Relaxed surfaces of AgGaTeSe (I212121)

Miller indices refer to the conventional cell with roughly a = 6.1 Å, b = 6.3 Å, c = 11.5 Å. A slab's termination, or an adsorbate's site, needn't be the most stable one. Unless it was free, the lattice is the bulk crystal's, which may come from another functional.

A (011) slab (6 Ag, 6 Ga, 6 Se and 6 Te atoms), relaxed in r2SCAN with the first 10 atoms held:
24
Lattice="6.1003 0 0 3.0501 6.5642 0 0 0 30.0201" pbc="T T F"
Ag 3.05 4.692 11.751
Se 4.575 0.115 12.735
Ga 6.1 1.956 13.251
Te 4.66 4.041 13.908
Ga 6.1 6.126 14.564
Se 1.525 1.402 15.081
Ag 3.05 3.39 16.064
Te 7.541 5.558 16.675
Ag 6.1 1.163 17.286
Se 4.575 3.15 18.269
Se 7.706 3.778 7.393
Te 4.632 1.202 8.058
Ga 2.725 5.508 8.48
Ga 6.081 3.155 9.035
Se 4.712 5.13 9.707
Ag 3.332 0.615 10.415
Te 1.415 2.528 11.14
Ga 6.078 4.99 18.77
Te 1.638 0.559 19.439
Ga 3.162 2.596 20.199
Se 7.745 4.54 20.512
Ag 5.679 0.428 21.229
Ag 6.092 3.285 21.88
Te 3.94 2.005 22.603

A (102) slab (10 Ag, 10 Ga, 10 Se and 10 Te atoms), relaxed in r2SCAN:
40
Lattice="6.312 0 0 0 16.7739 0 0 0 23.0188" pbc="T T F"
Te 3.118 3.346 6.729
Se 3.465 7.213 7.2
Se 2.929 15.499 7.242
Te 3.122 11.299 7.333
Ag 4.064 1.002 7.751
Ga 4.371 5.113 7.956
Ga 4.39 9.206 8.059
Ag 4.438 13.622 8.131
Ag 2.118 2.827 9.235
Ag 1.708 6.842 9.213
Ga 1.718 15.523 9.232
Te 0.099 0.853 9.298
Se 6.179 4.906 9.475
Te 0.178 9.211 9.479
Ga 1.623 11.454 9.486
Se 0.324 13.471 9.47
Ga 4.913 0.834 11.438
Ag 4.725 13.317 11.368
Se 3.502 2.841 11.509
Se 3.002 11.228 11.509
Te 3.195 15.609 11.456
Ga 4.913 4.847 11.58
Te 3.195 6.847 11.563
Ag 4.725 9.138 11.651
Se 6.179 0.775 13.544
Se 0.324 8.984 13.549
Ga 1.623 11.002 13.533
Te 0.178 13.244 13.54
Te 0.099 4.828 13.721
Ag 2.118 2.854 13.783
Ga 1.718 6.933 13.786
Ag 1.708 15.613 13.805
Ag 4.438 8.833 14.888
Ga 4.39 13.249 14.96
Ga 4.371 0.568 15.063
Ag 4.064 4.679 15.268
Te 3.122 11.156 15.686
Se 2.929 6.956 15.777
Se 3.465 15.242 15.819
Te 3.118 2.335 16.29

A (110) slab (6 Ag, 6 Ga, 6 Se and 6 Te atoms), relaxed in r2SCAN with the first 8 atoms held:
24
Lattice="7.2382 0 0 -1.9154 6.9802 0 0 0 25.594" pbc="T T F"
Se 2.123 2.785 11.586
Ag 1.698 0.132 11.753
Ga 4.435 3.565 11.753
Se 4.575 6 11.92
Te 5.557 2.541 13.886
Ag 0.964 3.358 13.947
Ga 3.549 6.906 13.947
Te 1.051 6.125 14.008
Se 4.853 6.487 6.92
Se 1.912 2.695 7.56
Ga 1.408 0.368 7.934
Ag 4.243 4.196 7.937
Ag 4.011 6.85 9.394
Te 1.199 6.206 9.499
Ga 0.966 3.591 9.584
Te 5.738 2.698 9.664
Se 4.749 6.07 15.893
Ga 1.685 0.012 16.142
Se 1.956 2.45 16.25
Ag 4.673 3.271 16.451
Ag 5.123 0.232 17.659
Ga 0.351 3.489 17.688
Te 0.801 5.981 18.317
Te 5.621 2.567 18.93

A (101) slab (6 Ag, 6 Ga, 6 Se and 6 Te atoms), relaxed in r2SCAN with the first 10 atoms held:
24
Lattice="6.312 0 0 -3.156 6.5139 0 0 0 29.9011" pbc="T T F"
Ag 1.578 3.964 11.921
Te 0 1.789 12.59
Ga -1.578 6.292 13.155
Se 3.396 4.372 13.863
Ga 4.734 2.451 14.571
Te 3.156 0.44 15.136
Ag 1.578 4.78 15.805
Se -0.24 2.943 16.558
Ag 1.578 1.107 17.311
Te 3.156 5.447 17.98
Te 0.03 4.741 7.205
Se 0.16 0.69 8.337
Ga 1.151 2.841 8.447
Ga -1.561 5.416 9.132
Te 3.262 3.291 9.809
Ag 4.798 1.016 10.384
Se -0.253 5.802 11.172
Ga -1.549 3.469 18.563
Se 3.425 1.518 19.216
Ga 1.65 6.16 20.021
Te 0.14 4.026 20.521
Ag 1.341 1.481 20.758
Ag -1.826 5.266 21.709
Se 5.754 0.287 22.098
